Relaxed surfaces of Hf2Ni2Sn (P42/mnm)

Miller indices refer to the conventional cell with roughly a = 7.0 Å, c = 6.8 Å. A slab's termination, or an adsorbate's site, needn't be the most stable one. Unless it was free, the lattice is the bulk crystal's, which may come from another functional.

A (101) slab (24 Hf, 24 Ni and 12 Sn atoms), relaxed in r2SCAN:
60
Lattice="7.0179 0 0 0 9.7333 0 0 0 28.1068" pbc="T T F"
Hf 5.957 1.596 7.706
Ni 6.035 4.288 7.657
Hf 4.57 6.462 7.706
Ni 4.492 9.155 7.657
Sn 3.48 3.469 7.779
Sn 0.029 8.336 7.779
Hf 2.276 0.669 8.363
Hf 1.233 5.536 8.363
Ni 0.92 2.977 8.668
Ni 2.589 7.844 8.668
Ni 4.39 1.491 9.622
Ni 6.137 6.358 9.622
Hf 5.78 3.756 10.068
Hf 4.747 8.622 10.068
Sn 0.005 0.947 10.448
Sn 3.504 5.814 10.448
Ni 2.624 0.194 10.841
Ni 0.885 5.061 10.841
Hf 2.417 2.927 10.852
Hf 1.092 7.793 10.852
Hf 4.581 1.384 12.373
Ni 4.399 4.103 12.381
Hf 5.946 6.251 12.373
Ni 6.128 8.97 12.381
Sn 7.017 3.325 12.845
Sn 3.51 8.192 12.845
Hf 1.258 0.53 13.181
Hf 2.251 5.397 13.181
Ni 2.615 2.84 13.612
Ni 0.894 7.707 13.612
Ni 6.124 1.253 14.495
Ni 4.403 6.12 14.495
Hf 4.767 3.563 14.926
Hf 5.76 8.429 14.926
Sn 3.508 0.768 15.262
Sn 0.001 5.635 15.262
Hf 1.072 2.709 15.734
Ni 2.619 4.856 15.725
Hf 2.437 7.575 15.734
Ni 0.89 9.723 15.725
Hf 5.926 1.166 17.255
Ni 6.133 3.899 17.266
Hf 4.601 6.033 17.255
Ni 4.394 8.766 17.266
Sn 3.514 3.146 17.659
Sn 7.013 8.013 17.659
Hf 2.271 0.337 18.039
Hf 1.238 5.204 18.039
Ni 0.881 2.602 18.485
Ni 2.628 7.468 18.485
Ni 4.429 1.116 19.439
Ni 6.098 5.983 19.439
Hf 5.785 3.424 19.744
Hf 4.742 8.29 19.744
Sn 6.989 0.624 20.328
Sn 3.538 5.491 20.328
Hf 2.448 2.497 20.401
Hf 1.061 7.364 20.401
Ni 0.983 4.672 20.45
Ni 2.526 9.538 20.45

A (101) slab (24 Hf, 24 Ni and 12 Sn atoms), relaxed in r2SCAN:
60
Lattice="7.0179 0 0 0 9.7333 0 0 0 28.7337" pbc="T T F"
Ni 4.49 1.504 7.772
Ni 6.036 6.371 7.772
Sn 0.075 0.902 8.041
Sn 3.434 5.769 8.041
Hf 5.714 3.75 8.125
Hf 4.813 8.617 8.125
Ni 2.595 0.31 8.717
Ni 0.914 5.176 8.717
Hf 2.323 2.965 8.767
Hf 1.186 7.832 8.767
Ni 4.389 4.085 10.238
Ni 6.138 8.952 10.238
Hf 4.576 1.353 10.257
Hf 5.951 6.22 10.257
Sn 7.011 3.305 10.767
Sn 3.516 8.171 10.767
Hf 1.237 0.531 11.044
Hf 2.272 5.397 11.044
Ni 2.615 2.821 11.463
Ni 0.894 7.688 11.463
Ni 6.131 1.268 12.386
Ni 4.396 6.135 12.386
Hf 4.772 3.578 12.812
Hf 5.755 8.445 12.812
Sn 3.505 0.79 13.158
Sn 0.004 5.657 13.158
Hf 1.077 2.721 13.624
Ni 2.617 4.839 13.58
Hf 2.432 7.587 13.624
Ni 0.892 9.706 13.58
Hf 5.941 1.179 15.11
Hf 4.586 6.046 15.11
Ni 6.126 3.927 15.153
Ni 4.401 8.794 15.153
Sn 3.513 3.109 15.575
Sn 7.014 7.976 15.575
Hf 2.246 0.321 15.921
Hf 1.263 5.188 15.921
Ni 0.887 2.632 16.348
Ni 2.622 7.498 16.348
Ni 4.403 1.078 17.27
Ni 6.124 5.945 17.27
Hf 5.781 3.369 17.69
Hf 4.746 8.236 17.69
Sn 0.007 0.595 17.967
Sn 3.502 5.462 17.967
Hf 2.442 2.546 18.477
Ni 0.88 4.681 18.496
Hf 1.067 7.413 18.477
Ni 2.629 9.548 18.496
Hf 4.695 0.934 19.967
Ni 4.423 3.59 20.016
Hf 5.832 5.801 19.967
Ni 6.104 8.456 20.016
Hf 1.304 0.15 20.609
Hf 2.205 5.016 20.609
Sn 6.943 2.998 20.693
Sn 3.584 7.864 20.693
Ni 2.528 2.396 20.962
Ni 0.981 7.262 20.962

A (110) slab (24 Hf, 24 Ni and 12 Sn atoms), relaxed in r2SCAN with the first 25 atoms held:
60
Lattice="6.7444 0 0 0 9.9249 0 0 0 29.1989" pbc="T T F"
Hf 3.372 0 11.774
Sn 1.686 2.481 12.462
Sn 5.058 2.481 12.462
Sn 1.686 7.444 12.462
Sn 5.058 7.444 12.462
Hf 3.372 4.962 13.151
Hf 0 4.962 13.432
Ni 1.447 0 13.687
Ni 5.298 0 13.687
Hf 3.372 1.512 14.944
Hf 0 1.793 14.944
Ni 1.926 3.706 14.944
Ni 4.819 3.706 14.944
Ni 1.926 6.219 14.944
Ni 4.819 6.219 14.944
Hf 0 8.132 14.944
Hf 3.372 8.413 14.944
Ni 1.447 0 16.2
Ni 5.298 0 16.2
Hf 0 4.962 16.456
Hf 3.372 4.962 16.736
Sn 1.686 2.481 17.425
Sn 5.058 2.481 17.425
Sn 1.686 7.444 17.425
Sn 5.058 7.444 17.425
Sn 1.742 2.485 7.541
Sn 5.002 2.485 7.541
Sn 1.742 7.44 7.541
Sn 5.002 7.44 7.541
Hf 3.372 0 8.302
Hf 0 0 8.406
Ni 1.689 4.962 8.663
Ni 5.055 4.962 8.663
Hf 0 3.253 9.896
Hf 0 6.672 9.896
Ni 1.839 1.227 9.982
Ni 4.905 1.227 9.982
Hf 3.372 3.402 10.033
Hf 3.372 6.522 10.033
Ni 1.839 8.698 9.982
Ni 4.905 8.698 9.982
Ni 1.45 4.962 11.211
Ni 5.295 4.962 11.211
Hf 0 0 11.517
Hf 3.372 0 18.127
Hf 0 0 18.317
Ni 1.436 4.962 18.65
Ni 5.309 4.962 18.65
Hf 3.372 3.402 19.843
Hf 3.372 6.523 19.843
Ni 1.819 1.269 19.966
Ni 4.925 1.269 19.966
Hf 0 3.254 19.99
Hf 0 6.671 19.99
Ni 1.819 8.656 19.966
Ni 4.925 8.656 19.966
Ni 1.709 4.962 21.127
Ni 5.035 4.962 21.127
Hf 0 0 21.239
Hf 3.372 0 21.386

A (100) slab (16 Hf, 16 Ni and 8 Sn atoms), relaxed in r2SCAN:
40
Lattice="6.7444 0 0 0 7.0179 0 0 0 28.0624" pbc="T T F"
Hf 3.372 4.565 7.669
Ni 1.661 2.65 7.931
Ni 5.083 2.65 7.931
Hf 0 4.646 7.885
Sn 1.7 0.035 8.613
Sn 5.044 0.035 8.613
Ni 1.925 4.397 9.665
Ni 4.82 4.397 9.665
Hf 0 2.436 9.936
Hf 3.372 2.193 9.972
Hf 0 5.78 11.013
Hf 3.372 5.966 11.181
Ni 1.47 0.882 11.38
Ni 5.275 0.882 11.38
Sn 1.704 3.516 12.288
Sn 5.04 3.516 12.288
Ni 1.45 6.134 13.165
Ni 5.294 6.134 13.165
Hf 3.372 1.077 13.333
Hf 0 1.267 13.535
Hf 3.372 4.776 14.527
Hf 0 4.586 14.73
Ni 1.922 2.625 14.897
Ni 4.822 2.625 14.897
Sn 1.668 0.007 15.775
Sn 5.076 0.007 15.775
Ni 1.902 4.391 16.682
Ni 4.842 4.391 16.682
Hf 0 2.457 16.881
Hf 3.372 2.271 17.049
Hf 0 5.702 18.09
Hf 3.372 5.945 18.127
Ni 1.448 0.888 18.397
Ni 5.297 0.888 18.397
Sn 1.672 3.544 19.449
Sn 5.073 3.544 19.449
Ni 1.711 6.159 20.132
Ni 5.033 6.159 20.132
Hf 3.372 1.137 20.178
Hf 0 1.056 20.393

A (212) slab (40 Hf, 40 Ni and 20 Sn atoms), relaxed in r2SCAN:
100
Lattice="9.7333 0 0 4.6733 14.8544 0 0 0 26.4872" pbc="T T F"
Sn 6.045 13.61 7.544
Sn 8.654 9.65 8.335
Sn 6.268 2.162 8.423
Ni 9.104 6.981 8.406
Ni 12.92 10.535 8.427
Hf 8.79 14.72 8.373
Hf 9.097 0.881 8.606
Hf 6.56 7.266 8.553
Ni 11.33 14.305 8.638
Ni 10.388 3.122 8.661
Hf 3.373 3.2 8.737
Hf 11.368 8.423 8.81
Ni 8.041 12.242 8.787
Ni 4.377 8.536 8.932
Hf 5.871 10.806 8.886
Ni 5.582 4.769 9.02
Ni 1.913 1.022 9.059
Hf 8.211 4.59 9.137
Hf 10.651 11.763 9.099
Sn 11.168 5.484 9.485
Sn 13.475 12.891 9.604
Ni 8.218 2.4 10.478
Hf 4.14 6.462 10.48
Ni 9.355 13.53 10.493
Hf 6.621 13.711 10.614
Ni 10.321 9.749 10.779
Ni 6.704 6.047 10.858
Hf 9.018 7.467 10.885
Hf 3.321 9.973 10.857
Hf 6.817 0.125 11.011
Ni 9.55 0.353 11.027
Sn 3.888 1.302 11.025
Hf 1.095 2.654 11.018
Ni 3.376 4.041 11.069
Sn 6.223 8.761 11.085
Hf 5.942 3.56 11.314
Ni 11.607 7.676 11.316
Hf 8.204 11.176 11.291
Ni 5.463 11.365 11.38
Sn 8.768 4.657 12.132
Sn 11.108 12.076 12.097
Ni 4.677 5.322 12.803
Hf 1.943 5.524 12.845
Ni 8.282 9.046 12.838
Hf 4.145 13.139 12.76
Ni 5.635 1.523 13.078
Hf 8.365 1.716 13.103
Ni 6.706 12.649 13.122
Sn 1.547 0.542 13.246
Sn 3.9 7.945 13.241
Hf 9.014 14.075 13.168
Hf 10.839 9.266 13.319
Hf 6.816 6.771 13.384
Ni 9.546 6.964 13.409
Ni 3.415 10.692 13.366
Hf 3.504 2.963 13.642
Ni 11.572 14.296 13.649
Ni 10.503 3.164 13.684
Hf 5.975 10.202 13.727
Sn 6.412 3.83 14.355
Sn 8.745 11.265 14.39
Ni 4.658 11.976 15.107
Ni 3.573 0.81 15.171
Hf 9.238 4.926 15.173
Hf 11.649 12.165 15.196
Ni 2.071 4.445 15.418
Sn 13.63 14.581 15.402
Hf 4.352 5.832 15.47
Sn 11.292 7.185 15.462
Ni 5.63 8.134 15.461
Hf 8.363 8.362 15.476
Hf 6.163 1.019 15.602
Ni 8.476 2.44 15.629
Hf 6.799 13.368 15.631
Ni 9.533 13.592 15.708
Hf 3.5 9.63 15.873
Hf 1.307 2.025 16.007
Ni 6.963 6.087 16.009
Ni 10.498 9.811 15.995
Sn 6.378 10.45 16.883
Sn 4.013 3.002 17.002
Hf 6.969 3.897 17.35
Ni 3.533 7.465 17.428
Hf 9.202 11.578 17.388
Ni 9.599 3.717 17.468
Hf 4.249 12.535 17.602
Ni 5.743 14.805 17.555
Hf 3.812 0.063 17.677
Ni 11.813 11.099 17.7
Hf 2.074 5.286 17.75
Ni 4.792 5.364 17.826
Ni 8.524 9.036 17.849
Hf 8.62 1.221 17.935
Hf 6.084 7.606 17.882
Ni 6.077 1.506 18.081
Sn 8.912 6.325 18.064
Hf 11.064 8.621 18.115
Ni 6.934 12.806 18.06
Sn 11.199 13.691 18.153
Sn 4.075 9.731 18.944

A (210) slab (32 Hf, 32 Ni and 16 Sn atoms), relaxed in r2SCAN with the first 30 atoms held:
80
Lattice="6.7444 0 0 0 15.6926 0 0 0 27.1769" pbc="T T F"
Hf 0 1.438 11.641
Hf 3.372 1.704 11.73
Hf 3.372 8.413 12.076
Hf 0 13.645 12.073
Sn 1.686 10.985 12.208
Sn 5.058 10.985 12.208
Hf 0 8.324 12.343
Hf 3.372 13.556 12.339
Hf 3.372 4.573 12.686
Hf 0 4.839 12.775
Ni 1.447 2.741 13.4
Ni 5.298 2.741 13.4
Ni 1.926 6.654 13.38
Ni 4.819 6.654 13.38
Sn 1.686 0 13.777
Sn 5.058 0 13.777
Ni 1.926 9.038 14.174
Ni 4.819 9.038 14.174
Ni 1.447 12.951 14.154
Ni 5.298 12.951 14.154
Hf 0 10.853 14.779
Hf 3.372 11.12 14.868
Hf 3.372 2.136 15.215
Hf 0 7.368 15.211
Sn 1.686 4.708 15.346
Sn 5.058 4.708 15.346
Hf 0 2.047 15.481
Hf 3.372 7.279 15.478
Hf 3.372 13.989 15.824
Hf 0 14.255 15.913
Sn 1.702 12.499 7.541
Sn 5.042 12.499 7.541
Ni 1.915 5.83 7.862
Ni 4.829 5.83 7.862
Ni 1.664 9.825 7.939
Ni 5.08 9.825 7.939
Hf 0 7.677 8.495
Hf 3.372 7.819 8.685
Sn 1.662 1.6 8.994
Sn 5.082 1.6 8.994
Hf 0 4.336 8.959
Hf 3.372 14.654 8.992
Hf 0 14.587 9.168
Hf 3.372 4.169 9.256
Hf 3.372 10.807 9.619
Hf 0 11.027 9.584
Ni 1.436 8.926 10.235
Ni 5.309 8.926 10.235
Ni 1.89 12.948 10.237
Ni 4.854 12.948 10.237
Sn 1.671 6.254 10.685
Sn 5.074 6.254 10.685
Ni 1.444 3.538 10.982
Ni 5.3 3.538 10.982
Ni 1.909 15.313 10.989
Ni 4.836 15.313 10.989
Ni 1.922 0.387 16.553
Ni 4.822 0.387 16.553
Ni 1.44 12.153 16.571
Ni 5.305 12.153 16.571
Sn 1.676 9.431 16.862
Sn 5.068 9.431 16.862
Ni 1.42 6.706 17.288
Ni 5.324 6.706 17.288
Ni 1.83 2.755 17.418
Ni 4.915 2.755 17.418
Hf 3.372 4.818 17.933
Hf 0 4.625 18.021
Hf 0 1.04 18.263
Hf 3.372 11.534 18.285
Hf 3.372 1.082 18.469
Hf 0 11.337 18.592
Sn 1.677 14.095 18.57
Sn 5.068 14.095 18.57
Hf 3.372 7.829 18.817
Hf 0 7.993 19.029
Ni 1.694 5.992 19.619
Ni 5.051 5.992 19.619
Ni 1.937 9.836 19.647
Ni 4.808 9.836 19.647

A (310) slab (40 Hf, 40 Ni and 20 Sn atoms), relaxed in r2SCAN:
100
Lattice="6.7444 0 0 0 22.1927 0 0 0 24.9725" pbc="T T F"
Ni 1.938 21.069 7.457
Ni 4.807 21.069 7.457
Hf 3.372 14.031 7.715
Hf 3.372 10.23 7.843
Hf 0 10.427 7.87
Hf 0 14.016 7.94
Sn 1.712 5.501 7.993
Sn 5.033 5.501 7.993
Ni 1.555 8.252 7.984
Ni 5.19 8.252 7.984
Sn 1.665 16.693 7.956
Sn 5.079 16.693 7.956
Ni 1.668 2.796 8.091
Ni 5.076 2.796 8.091
Hf 0 19.454 8.329
Hf 0 0.595 8.358
Ni 1.837 12.177 8.521
Ni 4.908 12.177 8.521
Hf 3.372 0.72 8.589
Hf 3.372 19.218 8.617
Hf 3.372 7.435 9.75
Ni 1.908 14.417 9.696
Ni 4.837 14.417 9.696
Hf 3.372 3.565 9.897
Hf 0 3.775 9.867
Hf 0 7.383 9.877
Ni 1.439 18.343 10.196
Ni 5.305 18.343 10.196
Ni 1.436 1.592 10.26
Ni 5.308 1.592 10.26
Sn 1.688 9.986 10.33
Sn 5.057 9.986 10.33
Sn 1.662 21.085 10.335
Sn 5.083 21.085 10.335
Hf 0 12.585 10.574
Hf 0 16.154 10.581
Hf 3.372 12.491 10.736
Hf 3.372 16.406 10.663
Ni 1.868 5.54 10.781
Ni 4.876 5.54 10.781
Ni 1.888 7.776 11.901
Ni 4.857 7.776 11.901
Hf 3.372 0.809 12.046
Hf 3.372 19.134 12.038
Hf 0 19.334 12.169
Hf 0 0.704 12.302
Sn 1.653 3.329 12.486
Sn 5.091 3.329 12.486
Ni 1.488 11.65 12.515
Ni 5.256 11.65 12.515
Sn 1.705 14.425 12.486
Sn 5.04 14.425 12.486
Ni 1.488 17.201 12.458
Ni 5.256 17.201 12.458
Hf 0 5.954 12.671
Hf 0 9.517 12.804
Hf 3.372 5.849 12.926
Hf 3.372 9.716 12.934
Ni 1.888 21.074 13.072
Ni 4.857 21.074 13.072
Ni 1.868 1.118 14.192
Ni 4.876 1.118 14.192
Hf 3.372 16.36 14.237
Hf 3.372 12.445 14.31
Hf 0 12.697 14.391
Hf 0 16.266 14.399
Sn 1.662 7.765 14.637
Sn 5.083 7.765 14.637
Sn 1.688 18.864 14.643
Sn 5.057 18.864 14.643
Ni 1.436 5.066 14.712
Ni 5.308 5.066 14.712
Ni 1.439 10.508 14.776
Ni 5.305 10.508 14.776
Hf 0 2.883 15.106
Hf 3.372 3.093 15.076
Hf 0 21.468 15.096
Hf 3.372 21.415 15.223
Ni 1.908 14.433 15.277
Ni 4.837 14.433 15.277
Hf 3.372 5.937 16.383
Hf 3.372 9.632 16.355
Ni 1.837 16.674 16.452
Ni 4.908 16.674 16.452
Hf 0 6.063 16.615
Hf 0 9.396 16.643
Ni 1.668 3.862 16.882
Ni 5.076 3.862 16.882
Sn 1.712 1.157 16.979
Sn 5.033 1.157 16.979
Sn 1.665 12.158 17.017
Sn 5.079 12.158 17.017
Hf 0 14.835 17.032
Ni 1.555 20.598 16.988
Ni 5.19 20.598 16.988
Hf 0 18.423 17.103
Hf 3.372 18.621 17.129
Hf 3.372 14.82 17.257
Ni 1.938 7.781 17.515
Ni 4.807 7.781 17.515

A (112) slab (32 Hf, 32 Ni and 16 Sn atoms), relaxed in r2SCAN:
80
Lattice="9.9249 0 0 0 11.9996 0 0 0 25.7604" pbc="T T F"
Ni 1.218 8.954 7.601
Ni 8.707 8.954 7.601
Hf 0 11.242 7.949
Hf 4.962 5.141 8.135
Ni 4.962 7.771 8.094
Ni 0 1.939 8.334
Sn 2.404 6.675 8.285
Sn 7.521 6.675 8.285
Sn 2.57 0.77 8.473
Sn 7.355 0.77 8.473
Hf 1.849 3.757 8.78
Hf 8.075 3.757 8.78
Hf 3.317 9.721 8.819
Hf 6.607 9.721 8.819
Ni 0 5.66 9.181
Ni 4.962 11.765 9.401
Hf 4.962 2.409 9.593
Hf 0 8.272 9.666
Ni 1.245 10.675 10.029
Ni 8.68 10.675 10.029
Ni 3.716 4.817 10.286
Ni 6.209 4.817 10.286
Ni 0 3.604 10.547
Hf 4.962 7.161 10.508
Hf 0 0.997 10.652
Ni 4.962 9.818 10.965
Hf 1.537 5.701 11.41
Hf 8.388 5.701 11.41
Hf 3.239 11.72 11.445
Hf 6.686 11.72 11.445
Sn 2.499 2.68 11.53
Sn 7.426 2.68 11.53
Sn 2.461 8.657 11.522
Sn 7.464 8.657 11.522
Ni 4.962 1.592 12.031
Ni 0 7.763 12.352
Hf 0 10.401 12.37
Hf 4.962 4.206 12.513
Ni 3.697 6.508 12.719
Ni 6.228 6.508 12.719
Ni 1.265 0.76 13.041
Ni 8.659 0.76 13.041
Hf 0 3.062 13.247
Hf 4.962 8.866 13.391
Ni 4.962 11.504 13.408
Ni 0 5.676 13.73
Sn 2.463 4.588 14.231
Sn 7.461 4.588 14.231
Sn 2.501 10.61 14.239
Sn 7.424 10.61 14.239
Hf 1.724 7.547 14.316
Hf 8.201 7.547 14.316
Hf 3.425 1.566 14.35
Hf 6.499 1.566 14.35
Ni 0 9.449 14.796
Hf 4.962 6.271 15.108
Ni 4.962 3.664 15.213
Hf 0 0.106 15.253
Ni 1.246 2.45 15.475
Ni 8.679 2.45 15.475
Ni 3.718 8.592 15.731
Ni 6.207 8.592 15.731
Hf 4.962 10.995 16.094
Hf 0 4.858 16.168
Ni 0 7.502 16.359
Ni 4.962 1.608 16.579
Hf 1.645 9.546 16.942
Hf 8.28 9.546 16.942
Hf 3.113 3.51 16.981
Hf 6.812 3.51 16.981
Sn 2.393 6.498 17.287
Sn 7.532 6.498 17.287
Ni 4.962 5.328 17.426
Sn 2.558 0.593 17.476
Sn 7.367 0.593 17.476
Hf 0 2.127 17.626
Ni 0 11.496 17.666
Hf 4.962 8.025 17.812
Ni 3.745 10.313 18.159
Ni 6.18 10.313 18.159
